Relaxed structures from a DFT study of these cases:
- a 2-atom Co cluster on bare GaN(10-10)
- a single Co adatom on bare GaN(10-10)
- a 3-atom Co cluster on bare GaN(10-10)
- a 4-atom Co cluster on bare GaN(10-10)
- a 5-atom Co cluster on bare GaN(10-10)
- a 6-atom Co cluster on bare GaN(10-10)

They can include metastable forms and reference structures, such as a clean host or a free molecule. Learned potentials proposed many of the starting structures, and made any amorphous part.

A slab (CoGa48N48, net moment 1 μB), relaxed in r2SCAN+rVV10 with the first 48 atoms held:
97
Lattice="10.8451 0 0 -4.9375 9.0948 0 0 0 27.6" pbc="T T F"
N 8.517 0.959 2
N 0.464 2.475 2
N 3.256 3.991 2
N 6.048 5.507 2
N -2.005 7.022 2
N 0.787 8.538 2
Ga 1.319 0.9 2.248
Ga 4.111 2.416 2.248
Ga 6.903 3.932 2.248
Ga -1.15 5.448 2.248
Ga 1.642 6.964 2.248
Ga 4.434 8.479 2.248
Ga 6.825 0.746 2.797
Ga -1.228 2.262 2.797
Ga 1.564 3.778 2.797
Ga 4.356 5.293 2.797
Ga -3.697 6.809 2.797
Ga -0.904 8.325 2.797
N 3.105 0.939 2.882
N 5.898 2.455 2.882
N -2.156 3.97 2.882
N 0.637 5.486 2.882
N 3.429 7.002 2.882
N -4.624 8.518 2.882
N 7.118 0.207 4.729
N -0.935 1.723 4.729
N 1.857 3.238 4.729
N 4.649 4.754 4.729
N -3.404 6.27 4.729
N -0.612 7.786 4.729
Ga -0.011 0.02 4.779
Ga 2.781 1.536 4.779
Ga 5.573 3.052 4.779
Ga -2.48 4.567 4.779
Ga 0.312 6.083 4.779
Ga 3.105 7.599 4.779
N 1.699 0.199 5.649
Ga 8.215 1.514 5.622
N 4.491 1.715 5.649
Ga 0.162 3.03 5.622
N 7.284 3.231 5.649
Ga 2.955 4.546 5.622
N -0.77 4.747 5.649
Ga 5.747 6.062 5.622
N 2.023 6.263 5.649
Ga -2.306 7.578 5.622
N 4.815 7.778 5.649
Ga 0.486 9.093 5.622
Ga 1.402 0.766 7.506
N 8.509 0.953 7.468
Ga 4.195 2.275 7.523
N 0.473 2.478 7.468
Ga 6.963 3.783 7.488
N 3.245 3.986 7.497
Ga -1.058 5.316 7.488
N 6.04 5.501 7.48
Ga 1.715 6.816 7.523
N -1.996 7.026 7.48
Ga 4.502 8.336 7.506
N 0.797 8.545 7.497
Ga -1.234 2.274 8.341
N -2.165 3.986 8.329
Ga -3.723 6.858 8.319
Ga 6.831 0.783 8.392
N 3.095 0.969 8.416
N 5.897 2.488 8.436
Ga 1.53 3.793 8.393
Ga 4.331 5.32 8.361
N 0.609 5.505 8.435
N 3.409 7.027 8.416
Ga -0.913 8.362 8.361
N -4.639 8.544 8.376
N -0.911 1.678 10.148
Ga -2.483 4.572 10.139
N -3.401 6.266 10.207
N 7.151 0.208 10.296
N 1.837 3.212 10.297
N 4.667 4.718 10.268
N -0.59 7.752 10.268
Ga -4.931 9.084 10.302
Ga 2.801 1.518 10.354
Ga 5.615 3.016 10.369
Ga 0.319 6.028 10.369
Ga 3.11 7.572 10.354
Ga 5.359 0.139 10.902
Ga 2.873 4.677 10.901
Ga 5.667 6.21 10.87
Ga -2.385 7.727 10.87
N 1.694 0.201 11.121
Ga 8.249 1.595 11.082
Ga 0.077 3.045 11.086
N 7.346 3.288 11.137
N -0.852 4.725 11.135
N 4.817 7.783 11.12
N 4.503 1.717 11.154
N 2.014 6.253 11.152
Co -1.927 3.549 12.407

A slab (CoGa48N48, net moment 3 μB), relaxed in r2SCAN+rVV10 with the first 48 atoms held:
97
Lattice="10.8451 0 0 -4.9375 9.0948 0 0 0 27.6" pbc="T T F"
N 8.517 0.959 2
N 0.464 2.475 2
N 3.256 3.991 2
N 6.048 5.507 2
N -2.005 7.022 2
N 0.787 8.538 2
Ga 1.319 0.9 2.248
Ga 4.111 2.416 2.248
Ga 6.903 3.932 2.248
Ga -1.15 5.448 2.248
Ga 1.642 6.964 2.248
Ga 4.434 8.479 2.248
Ga 6.825 0.746 2.797
Ga -1.228 2.262 2.797
Ga 1.564 3.778 2.797
Ga 4.356 5.293 2.797
Ga -3.697 6.809 2.797
Ga -0.904 8.325 2.797
N 3.105 0.939 2.882
N 5.898 2.455 2.882
N -2.156 3.97 2.882
N 0.637 5.486 2.882
N 3.429 7.002 2.882
N -4.624 8.518 2.882
N 7.118 0.207 4.729
N -0.935 1.723 4.729
N 1.857 3.238 4.729
N 4.649 4.754 4.729
N -3.404 6.27 4.729
N -0.612 7.786 4.729
Ga -0.011 0.02 4.779
Ga 2.781 1.536 4.779
Ga 5.573 3.052 4.779
Ga -2.48 4.567 4.779
Ga 0.312 6.083 4.779
Ga 3.105 7.599 4.779
N 1.699 0.199 5.649
Ga 8.215 1.514 5.622
N 4.491 1.715 5.649
Ga 0.162 3.03 5.622
N 7.284 3.231 5.649
Ga 2.955 4.546 5.622
N -0.77 4.747 5.649
Ga 5.747 6.062 5.622
N 2.023 6.263 5.649
Ga -2.306 7.578 5.622
N 4.815 7.778 5.649
Ga 0.486 9.093 5.622
Ga 1.398 0.753 7.508
N 8.516 0.955 7.483
Ga 4.192 2.269 7.511
N 0.465 2.472 7.48
Ga 6.977 3.794 7.505
N 3.26 3.989 7.483
Ga -1.077 5.314 7.497
N 6.056 5.513 7.481
Ga 1.718 6.826 7.505
N -2.005 7.022 7.473
Ga 4.514 8.332 7.511
N 0.778 8.535 7.481
Ga 6.803 0.771 8.349
Ga -1.238 2.279 8.347
Ga 1.555 3.796 8.347
Ga 4.347 5.326 8.349
N 3.086 0.973 8.401
N 5.89 2.482 8.405
N -2.155 3.991 8.403
N 0.618 5.497 8.403
Ga -3.7 6.86 8.377
N 3.41 7.024 8.406
Ga -0.945 8.355 8.378
N -4.643 8.552 8.401
N -3.393 6.259 10.224
N -0.609 7.77 10.224
N 7.136 0.18 10.25
Ga 2.796 1.457 10.345
N -0.914 1.695 10.258
Ga 5.588 3.015 10.339
N 1.868 3.206 10.258
Ga 8.326 4.544 10.273
N 4.661 4.724 10.25
Ga 0.353 6.103 10.273
Ga 3.128 7.567 10.339
Ga -4.89 9.059 10.345
Ga 5.338 0.131 10.871
Ga 8.138 1.651 10.878
Ga 0.105 3.136 10.894
Ga 2.882 4.685 10.877
Ga 5.682 6.205 10.871
N 1.719 0.164 11.142
N 4.493 1.712 11.131
N 7.292 3.234 11.139
N 2.015 6.257 11.139
N 4.816 7.776 11.131
N -0.772 4.751 11.17
Ga -2.332 7.625 11.246
Co -1.354 5.824 12.645

A slab (CoGa48N48, net moment 1 μB), relaxed in PBEsol with the first 48 atoms held:
97
Lattice="10.8451 0 0 -4.9375 9.0948 0 0 0 27.6" pbc="T T F"
N 8.517 0.959 2
N 0.464 2.475 2
N 3.256 3.991 2
N 6.048 5.507 2
N -2.005 7.022 2
N 0.787 8.538 2
Ga 1.319 0.9 2.248
Ga 4.111 2.416 2.248
Ga 6.903 3.932 2.248
Ga -1.15 5.448 2.248
Ga 1.642 6.964 2.248
Ga 4.434 8.479 2.248
Ga 6.825 0.746 2.797
Ga -1.228 2.262 2.797
Ga 1.564 3.778 2.797
Ga 4.356 5.293 2.797
Ga -3.697 6.809 2.797
Ga -0.904 8.325 2.797
N 3.105 0.939 2.882
N 5.898 2.455 2.882
N -2.156 3.97 2.882
N 0.637 5.486 2.882
N 3.429 7.002 2.882
N -4.624 8.518 2.882
N 7.118 0.207 4.729
N -0.935 1.723 4.729
N 1.857 3.238 4.729
N 4.649 4.754 4.729
N -3.404 6.27 4.729
N -0.612 7.786 4.729
Ga -0.011 0.02 4.779
Ga 2.781 1.536 4.779
Ga 5.573 3.052 4.779
Ga -2.48 4.567 4.779
Ga 0.312 6.083 4.779
Ga 3.105 7.599 4.779
N 1.699 0.199 5.649
Ga 8.215 1.514 5.622
N 4.491 1.715 5.649
Ga 0.162 3.03 5.622
N 7.284 3.231 5.649
Ga 2.955 4.546 5.622
N -0.77 4.747 5.649
Ga 5.747 6.062 5.622
N 2.023 6.263 5.649
Ga -2.306 7.578 5.622
N 4.815 7.778 5.649
Ga 0.486 9.093 5.622
Ga 1.397 0.756 7.511
N 8.52 0.959 7.489
Ga 4.189 2.27 7.515
N 0.465 2.473 7.483
Ga 6.979 3.791 7.51
N 3.255 3.988 7.489
Ga -1.076 5.311 7.506
N 6.054 5.509 7.479
Ga 1.719 6.823 7.51
N -2.004 7.022 7.474
Ga 4.514 8.334 7.515
N 0.782 8.534 7.479
Ga 6.806 0.77 8.356
N 3.083 0.976 8.411
Ga -1.231 2.28 8.368
N 5.888 2.48 8.413
Ga 1.551 3.79 8.367
N -2.155 3.99 8.418
Ga 4.347 5.322 8.356
N 0.62 5.496 8.418
Ga -3.706 6.86 8.372
N 3.413 7.024 8.413
Ga -0.942 8.361 8.372
N -4.643 8.556 8.411
N 7.435 6.248 10.209
N -0.59 7.779 10.209
N 7.142 0.174 10.258
N -0.898 1.694 10.28
Ga 5.586 3.007 10.347
N 1.861 3.192 10.28
Ga 8.301 4.539 10.291
N 4.663 4.716 10.258
Ga 0.371 6.122 10.291
Ga 3.136 7.564 10.347
Ga 2.797 1.44 10.364
Ga -4.876 9.049 10.364
Ga 5.342 0.14 10.872
Ga 8.146 1.646 10.883
Ga 2.882 4.676 10.883
Ga 5.673 6.207 10.872
Ga 0.109 3.129 10.978
N 1.748 0.11 11.156
N 4.489 1.715 11.162
N 7.286 3.219 11.16
N -0.785 4.775 11.166
N 2.031 6.254 11.16
Ga -2.296 7.559 11.22
N 4.816 7.781 11.162
Co -1.317 5.755 12.556

A slab (CoGa48N48, net moment 3 μB), relaxed in rev-vdW-DF2 with the first 48 atoms held:
97
Lattice="10.8451 0 0 -4.9375 9.0948 0 0 0 27.6" pbc="T T F"
N 8.517 0.959 2
N 0.464 2.475 2
N 3.256 3.991 2
N 6.048 5.507 2
N -2.005 7.022 2
N 0.787 8.538 2
Ga 1.319 0.9 2.248
Ga 4.111 2.416 2.248
Ga 6.903 3.932 2.248
Ga -1.15 5.448 2.248
Ga 1.642 6.964 2.248
Ga 4.434 8.479 2.248
Ga 6.825 0.746 2.797
Ga -1.228 2.262 2.797
Ga 1.564 3.778 2.797
Ga 4.356 5.293 2.797
Ga -3.697 6.809 2.797
Ga -0.904 8.325 2.797
N 3.105 0.939 2.882
N 5.898 2.455 2.882
N -2.156 3.97 2.882
N 0.637 5.486 2.882
N 3.429 7.002 2.882
N -4.624 8.518 2.882
N 7.118 0.207 4.729
N -0.935 1.723 4.729
N 1.857 3.238 4.729
N 4.649 4.754 4.729
N -3.404 6.27 4.729
N -0.612 7.786 4.729
Ga -0.011 0.02 4.779
Ga 2.781 1.536 4.779
Ga 5.573 3.052 4.779
Ga -2.48 4.567 4.779
Ga 0.312 6.083 4.779
Ga 3.105 7.599 4.779
N 1.699 0.199 5.649
Ga 8.215 1.514 5.622
N 4.491 1.715 5.649
Ga 0.162 3.03 5.622
N 7.284 3.231 5.649
Ga 2.955 4.546 5.622
N -0.77 4.747 5.649
Ga 5.747 6.062 5.622
N 2.023 6.263 5.649
Ga -2.306 7.578 5.622
N 4.815 7.778 5.649
Ga 0.486 9.093 5.622
Ga 1.401 0.75 7.53
N 8.515 0.955 7.501
Ga 4.194 2.266 7.535
N 0.465 2.473 7.497
Ga 6.979 3.791 7.528
N 3.26 3.991 7.501
Ga -1.076 5.311 7.518
N 6.056 5.514 7.499
Ga 1.719 6.823 7.528
N -2.006 7.024 7.491
Ga 4.515 8.328 7.535
N 0.776 8.536 7.499
Ga 6.804 0.766 8.392
N 3.086 0.975 8.449
Ga -1.235 2.273 8.389
Ga 1.558 3.79 8.389
N -2.153 3.991 8.449
Ga 4.35 5.322 8.392
N 0.618 5.496 8.449
Ga -3.698 6.855 8.422
Ga -0.942 8.351 8.422
N -4.644 8.554 8.449
N 5.89 2.484 8.455
N 3.408 7.025 8.455
N 7.135 0.179 10.308
N -0.914 1.692 10.313
N 1.871 3.204 10.313
Ga 8.326 4.542 10.332
N 4.663 4.725 10.308
Ga 0.355 6.102 10.332
N -3.389 6.263 10.283
N -0.614 7.769 10.282
Ga 2.799 1.45 10.411
Ga 5.59 3.011 10.406
Ga 3.13 7.563 10.406
Ga -4.886 9.053 10.411
Ga 5.338 0.124 10.966
Ga 8.141 1.646 10.973
Ga 0.11 3.127 10.988
Ga 2.885 4.68 10.973
Ga 5.688 6.202 10.966
N 1.717 0.167 11.242
N 4.49 1.718 11.232
N 7.292 3.242 11.239
N 2.008 6.261 11.239
N 4.813 7.781 11.232
N -0.777 4.76 11.274
Ga -2.326 7.613 11.357
Co -1.348 5.813 12.75

A slab (Co2Ga48N48, net moment 4 μB), relaxed in r2SCAN+rVV10 with the first 48 atoms held:
98
Lattice="10.8451 0 0 -4.9375 9.0948 0 0 0 27.6" pbc="T T F"
N 8.517 0.959 2
N 0.464 2.475 2
N 3.256 3.991 2
N 6.048 5.507 2
N -2.005 7.022 2
N 0.787 8.538 2
Ga 1.319 0.9 2.248
Ga 4.111 2.416 2.248
Ga 6.903 3.932 2.248
Ga -1.15 5.448 2.248
Ga 1.642 6.964 2.248
Ga 4.434 8.479 2.248
Ga 6.825 0.746 2.797
Ga -1.228 2.262 2.797
Ga 1.564 3.778 2.797
Ga 4.356 5.293 2.797
Ga -3.697 6.809 2.797
Ga -0.904 8.325 2.797
N 3.105 0.939 2.882
N 5.898 2.455 2.882
N -2.156 3.97 2.882
N 0.637 5.486 2.882
N 3.429 7.002 2.882
N -4.624 8.518 2.882
N 7.118 0.207 4.729
N -0.935 1.723 4.729
N 1.857 3.238 4.729
N 4.649 4.754 4.729
N -3.404 6.27 4.729
N -0.612 7.786 4.729
Ga -0.011 0.02 4.779
Ga 2.781 1.536 4.779
Ga 5.573 3.052 4.779
Ga -2.48 4.567 4.779
Ga 0.312 6.083 4.779
Ga 3.105 7.599 4.779
N 1.699 0.199 5.649
Ga 8.215 1.514 5.622
N 4.491 1.715 5.649
Ga 0.162 3.03 5.622
N 7.284 3.231 5.649
Ga 2.955 4.546 5.622
N -0.77 4.747 5.649
Ga 5.747 6.062 5.622
N 2.023 6.263 5.649
Ga -2.306 7.578 5.622
N 4.815 7.778 5.649
Ga 0.486 9.093 5.622
Ga 1.392 0.753 7.534
N 8.532 0.961 7.478
Ga 4.166 2.273 7.49
N 0.469 2.481 7.5
Ga 6.993 3.808 7.49
N 3.243 3.985 7.46
Ga -1.066 5.306 7.534
N 6.06 5.514 7.46
Ga 1.704 6.811 7.496
N -2.013 7.021 7.5
Ga 4.528 8.344 7.496
N 0.778 8.526 7.478
Ga 6.818 0.759 8.318
N 5.9 2.45 8.32
Ga 4.337 5.329 8.322
N 3.096 0.968 8.433
Ga -1.239 2.291 8.37
Ga 1.566 3.819 8.393
N 8.669 3.994 8.434
N 0.632 5.524 8.449
Ga 7.113 6.831 8.393
N 3.409 7.037 8.351
Ga -0.923 8.35 8.37
N 6.191 8.542 8.449
Ga 5.592 3.017 10.149
N 4.676 4.705 10.081
N 7.117 0.209 10.23
Ga 3.116 7.578 10.21
N 9.899 1.69 10.292
N 1.865 3.23 10.279
N 7.444 6.259 10.279
N -0.578 7.775 10.292
Ga 2.78 1.523 10.367
Ga -2.468 4.562 10.368
Ga 0.383 6.058 10.402
Ga 5.879 9.043 10.402
Ga 5.34 0.185 10.895
Ga 8.104 1.688 10.897
Ga 0.084 3.172 10.903
Ga -2.381 7.722 10.902
Ga 2.981 4.575 11.108
Ga 5.709 6.058 11.107
N 1.688 0.199 11.158
N 4.506 1.796 11.166
N 7.207 3.265 11.169
N -0.763 4.755 11.159
N 2.111 6.29 11.184
N 4.742 7.72 11.183
Co 4.995 4.122 12.407
Co 3.798 6.324 12.553

A slab (Co2Ga48N48, net moment 4 μB), relaxed in r2SCAN+rVV10 with the first 48 atoms held:
98
Lattice="10.8451 0 0 -4.9375 9.0948 0 0 0 27.6" pbc="T T F"
N 8.517 0.959 2
N 0.464 2.475 2
N 3.256 3.991 2
N 6.048 5.507 2
N -2.005 7.022 2
N 0.787 8.538 2
Ga 1.319 0.9 2.248
Ga 4.111 2.416 2.248
Ga 6.903 3.932 2.248
Ga -1.15 5.448 2.248
Ga 1.642 6.964 2.248
Ga 4.434 8.479 2.248
Ga 6.825 0.746 2.797
Ga -1.228 2.262 2.797
Ga 1.564 3.778 2.797
Ga 4.356 5.293 2.797
Ga -3.697 6.809 2.797
Ga -0.904 8.325 2.797
N 3.105 0.939 2.882
N 5.898 2.455 2.882
N -2.156 3.97 2.882
N 0.637 5.486 2.882
N 3.429 7.002 2.882
N -4.624 8.518 2.882
N 7.118 0.207 4.729
N -0.935 1.723 4.729
N 1.857 3.238 4.729
N 4.649 4.754 4.729
N -3.404 6.27 4.729
N -0.612 7.786 4.729
Ga -0.011 0.02 4.779
Ga 2.781 1.536 4.779
Ga 5.573 3.052 4.779
Ga -2.48 4.567 4.779
Ga 0.312 6.083 4.779
Ga 3.105 7.599 4.779
N 1.699 0.199 5.649
Ga 8.215 1.514 5.622
N 4.491 1.715 5.649
Ga 0.162 3.03 5.622
N 7.284 3.231 5.649
Ga 2.955 4.546 5.622
N -0.77 4.747 5.649
Ga 5.747 6.062 5.622
N 2.023 6.263 5.649
Ga -2.306 7.578 5.622
N 4.815 7.778 5.649
Ga 0.486 9.093 5.622
Ga 1.408 0.775 7.492
N 8.504 0.953 7.461
Ga 4.194 2.274 7.533
N 0.475 2.483 7.461
Ga 6.965 3.78 7.496
N 3.248 3.989 7.499
Ga -1.057 5.313 7.496
N 6.039 5.495 7.478
Ga 1.716 6.816 7.533
N -1.99 7.024 7.479
Ga 4.491 8.336 7.492
N 0.792 8.544 7.5
Ga -1.246 2.295 8.325
N -2.174 4.004 8.35
Ga -3.704 6.824 8.318
N -4.623 8.515 8.325
Ga 6.827 0.786 8.393
N 3.086 0.963 8.433
N 5.893 2.492 8.448
Ga 1.529 3.799 8.393
Ga 4.338 5.318 8.369
N 0.607 5.51 8.448
N 3.419 7.03 8.432
Ga -0.915 8.354 8.37
N -0.908 1.673 10.086
Ga -2.469 4.547 10.205
N -3.404 6.271 10.229
Ga -4.929 9.08 10.16
N 7.127 0.198 10.28
N 1.86 3.227 10.28
N 4.682 4.741 10.29
N -0.621 7.753 10.291
Ga 2.793 1.529 10.367
Ga 5.644 3.025 10.401
Ga 0.295 6.011 10.4
Ga 3.105 7.585 10.366
Ga 5.345 0.14 10.903
Ga 2.88 4.69 10.902
Ga 5.664 6.245 10.894
Ga -2.415 7.749 10.896
Ga 8.238 1.543 11.109
Ga 0.127 3.03 11.109
N 1.628 0.23 11.167
N 4.498 1.723 11.158
N 7.371 3.261 11.182
N -0.843 4.69 11.179
N 2.011 6.261 11.157
N 4.829 7.852 11.164
Co -0.605 1.122 12.428
Co 9.048 3.308 12.545

A slab (Co2Ga48N48, net moment 4 μB), relaxed in r2SCAN+rVV10 with the first 48 atoms held:
98
Lattice="10.8451 0 0 -4.9375 9.0948 0 0 0 27.6" pbc="T T F"
N 8.517 0.959 2
N 0.464 2.475 2
N 3.256 3.991 2
N 6.048 5.507 2
N -2.005 7.022 2
N 0.787 8.538 2
Ga 1.319 0.9 2.248
Ga 4.111 2.416 2.248
Ga 6.903 3.932 2.248
Ga -1.15 5.448 2.248
Ga 1.642 6.964 2.248
Ga 4.434 8.479 2.248
Ga 6.825 0.746 2.797
Ga -1.228 2.262 2.797
Ga 1.564 3.778 2.797
Ga 4.356 5.293 2.797
Ga -3.697 6.809 2.797
Ga -0.904 8.325 2.797
N 3.105 0.939 2.882
N 5.898 2.455 2.882
N -2.156 3.97 2.882
N 0.637 5.486 2.882
N 3.429 7.002 2.882
N -4.624 8.518 2.882
N 7.118 0.207 4.729
N -0.935 1.723 4.729
N 1.857 3.238 4.729
N 4.649 4.754 4.729
N -3.404 6.27 4.729
N -0.612 7.786 4.729
Ga -0.011 0.02 4.779
Ga 2.781 1.536 4.779
Ga 5.573 3.052 4.779
Ga -2.48 4.567 4.779
Ga 0.312 6.083 4.779
Ga 3.105 7.599 4.779
N 1.699 0.199 5.649
Ga 8.215 1.514 5.622
N 4.491 1.715 5.649
Ga 0.162 3.03 5.622
N 7.284 3.231 5.649
Ga 2.955 4.546 5.622
N -0.77 4.747 5.649
Ga 5.747 6.062 5.622
N 2.023 6.263 5.649
Ga -2.306 7.578 5.622
N 4.815 7.778 5.649
Ga 0.486 9.093 5.622
Ga 1.404 0.757 7.509
N 8.511 0.952 7.481
Ga 4.189 2.273 7.514
N 0.473 2.476 7.481
Ga 6.968 3.798 7.489
N 3.269 3.999 7.494
Ga -1.073 5.321 7.489
N 6.046 5.507 7.464
Ga 1.72 6.82 7.514
N -2.004 7.024 7.464
Ga 4.508 8.329 7.509
N 0.773 8.531 7.494
Ga -1.226 2.259 8.341
Ga -3.73 6.871 8.347
Ga 6.808 0.76 8.356
N 3.093 0.971 8.412
N 5.902 2.481 8.417
Ga 1.562 3.8 8.356
N -2.152 3.965 8.37
Ga 4.365 5.343 8.392
N 0.612 5.497 8.417
N 3.408 7.03 8.412
Ga -0.951 8.344 8.392
N -4.653 8.57 8.389
N -3.4 6.263 10.116
Ga -2.492 4.59 10.169
N 7.143 0.18 10.27
N -0.92 1.694 10.266
Ga 5.534 3.022 10.302
N 1.865 3.202 10.27
N 4.675 4.742 10.266
Ga 0.359 6.099 10.302
N -0.616 7.757 10.266
Ga -4.896 9.018 10.349
Ga 2.79 1.448 10.359
Ga 3.174 7.543 10.359
Ga 5.338 0.121 10.884
Ga 8.157 1.625 10.907
Ga 0.102 3.14 10.907
Ga 2.899 4.684 10.884
N 1.72 0.143 11.14
N 4.498 1.709 11.146
N 2.024 6.253 11.146
N 4.851 7.73 11.14
N 7.285 3.251 11.172
N -0.788 4.757 11.172
Ga 5.794 6.125 11.192
Ga -2.385 7.572 11.191
Co 7.181 4.533 12.592
Co -1.807 5.542 12.592

A slab (Co2Ga48N48, net moment 4 μB), relaxed in PBEsol with the first 48 atoms held:
98
Lattice="10.8451 0 0 -4.9375 9.0948 0 0 0 27.6" pbc="T T F"
N 8.517 0.959 2
N 0.464 2.475 2
N 3.256 3.991 2
N 6.048 5.507 2
N -2.005 7.022 2
N 0.787 8.538 2
Ga 1.319 0.9 2.248
Ga 4.111 2.416 2.248
Ga 6.903 3.932 2.248
Ga -1.15 5.448 2.248
Ga 1.642 6.964 2.248
Ga 4.434 8.479 2.248
Ga 6.825 0.746 2.797
Ga -1.228 2.262 2.797
Ga 1.564 3.778 2.797
Ga 4.356 5.293 2.797
Ga -3.697 6.809 2.797
Ga -0.904 8.325 2.797
N 3.105 0.939 2.882
N 5.898 2.455 2.882
N -2.156 3.97 2.882
N 0.637 5.486 2.882
N 3.429 7.002 2.882
N -4.624 8.518 2.882
N 7.118 0.207 4.729
N -0.935 1.723 4.729
N 1.857 3.238 4.729
N 4.649 4.754 4.729
N -3.404 6.27 4.729
N -0.612 7.786 4.729
Ga -0.011 0.02 4.779
Ga 2.781 1.536 4.779
Ga 5.573 3.052 4.779
Ga -2.48 4.567 4.779
Ga 0.312 6.083 4.779
Ga 3.105 7.599 4.779
N 1.699 0.199 5.649
Ga 8.215 1.514 5.622
N 4.491 1.715 5.649
Ga 0.162 3.03 5.622
N 7.284 3.231 5.649
Ga 2.955 4.546 5.622
N -0.77 4.747 5.649
Ga 5.747 6.062 5.622
N 2.023 6.263 5.649
Ga -2.306 7.578 5.622
N 4.815 7.778 5.649
Ga 0.486 9.093 5.622
Ga 1.404 0.759 7.512
N 8.51 0.953 7.485
Ga 4.189 2.273 7.519
N 0.473 2.477 7.485
Ga 6.969 3.798 7.493
N 3.269 3.999 7.497
Ga -1.073 5.319 7.493
N 6.046 5.507 7.466
Ga 1.719 6.82 7.519
N -2.004 7.024 7.466
Ga 4.506 8.331 7.512
N 0.773 8.532 7.497
Ga -3.733 6.876 8.346
Ga 6.81 0.758 8.367
N 3.092 0.974 8.422
Ga -1.224 2.255 8.355
N 5.904 2.481 8.428
Ga 1.562 3.797 8.367
N -2.151 3.962 8.378
Ga 4.364 5.343 8.398
N 0.611 5.495 8.428
N 3.407 7.032 8.422
Ga -0.951 8.345 8.399
N -4.655 8.575 8.397
N -3.402 6.267 10.113
Ga -2.494 4.594 10.176
N 7.146 0.18 10.286
N -0.917 1.69 10.284
Ga 5.531 3.02 10.315
N 1.864 3.2 10.286
N 4.675 4.74 10.271
Ga 0.362 6.101 10.315
N -0.614 7.757 10.271
Ga 2.789 1.443 10.373
Ga 3.178 7.542 10.373
Ga -4.891 9.01 10.364
Ga 5.337 0.125 10.889
Ga 8.156 1.629 10.934
Ga 0.098 3.142 10.934
Ga 2.896 4.687 10.889
N 1.725 0.134 11.167
N 4.495 1.711 11.171
N 7.281 3.264 11.2
N -0.796 4.767 11.199
Ga 5.801 6.112 11.191
N 2.024 6.257 11.171
Ga -2.377 7.559 11.191
N 4.856 7.722 11.167
Co 7.18 4.543 12.567
Co -1.813 5.548 12.567

A slab (Co2Ga48N48, net moment 4 μB), relaxed in rev-vdW-DF2 with the first 48 atoms held:
98
Lattice="10.8451 0 0 -4.9375 9.0948 0 0 0 27.6" pbc="T T F"
N 8.517 0.959 2
N 0.464 2.475 2
N 3.256 3.991 2
N 6.048 5.507 2
N -2.005 7.022 2
N 0.787 8.538 2
Ga 1.319 0.9 2.248
Ga 4.111 2.416 2.248
Ga 6.903 3.932 2.248
Ga -1.15 5.448 2.248
Ga 1.642 6.964 2.248
Ga 4.434 8.479 2.248
Ga 6.825 0.746 2.797
Ga -1.228 2.262 2.797
Ga 1.564 3.778 2.797
Ga 4.356 5.293 2.797
Ga -3.697 6.809 2.797
Ga -0.904 8.325 2.797
N 3.105 0.939 2.882
N 5.898 2.455 2.882
N -2.156 3.97 2.882
N 0.637 5.486 2.882
N 3.429 7.002 2.882
N -4.624 8.518 2.882
N 7.118 0.207 4.729
N -0.935 1.723 4.729
N 1.857 3.238 4.729
N 4.649 4.754 4.729
N -3.404 6.27 4.729
N -0.612 7.786 4.729
Ga -0.011 0.02 4.779
Ga 2.781 1.536 4.779
Ga 5.573 3.052 4.779
Ga -2.48 4.567 4.779
Ga 0.312 6.083 4.779
Ga 3.105 7.599 4.779
N 1.699 0.199 5.649
Ga 8.215 1.514 5.622
N 4.491 1.715 5.649
Ga 0.162 3.03 5.622
N 7.284 3.231 5.649
Ga 2.955 4.546 5.622
N -0.77 4.747 5.649
Ga 5.747 6.062 5.622
N 2.023 6.263 5.649
Ga -2.306 7.578 5.622
N 4.815 7.778 5.649
Ga 0.486 9.093 5.622
Ga 1.406 0.754 7.531
N 8.511 0.953 7.499
Ga 4.19 2.27 7.537
N 0.472 2.477 7.499
Ga 6.97 3.795 7.511
N 3.267 3.999 7.512
Ga -1.071 5.317 7.511
N 6.045 5.509 7.483
Ga 1.722 6.817 7.537
N -2.005 7.026 7.483
Ga 4.509 8.327 7.531
N 0.774 8.533 7.512
Ga 6.812 0.756 8.4
Ga -1.224 2.254 8.387
Ga 1.563 3.794 8.4
N -2.153 3.965 8.414
Ga 4.365 5.337 8.432
Ga -3.728 6.868 8.388
Ga -0.946 8.341 8.432
N -4.654 8.572 8.437
N 3.092 0.973 8.461
N 5.903 2.482 8.464
N 0.611 5.497 8.464
N 3.408 7.032 8.461
Ga -2.492 4.59 10.225
N -3.403 6.268 10.175
N 7.146 0.18 10.329
N -0.918 1.691 10.326
N 1.864 3.2 10.329
N 4.675 4.743 10.319
N -0.616 7.758 10.319
Ga 2.792 1.443 10.426
Ga 5.536 3.018 10.364
Ga 0.361 6.096 10.364
Ga 3.177 7.54 10.426
Ga -4.892 9.011 10.416
Ga 5.342 0.117 10.977
Ga 8.164 1.616 11.019
Ga 0.105 3.129 11.019
Ga 2.9 4.679 10.977
N 1.72 0.144 11.242
N 4.498 1.716 11.246
N 2.018 6.258 11.246
N 4.85 7.731 11.242
N 7.287 3.266 11.269
N -0.801 4.764 11.269
Ga 5.798 6.109 11.277
Ga -2.374 7.561 11.277
Co 7.175 4.526 12.68
Co -1.796 5.543 12.68
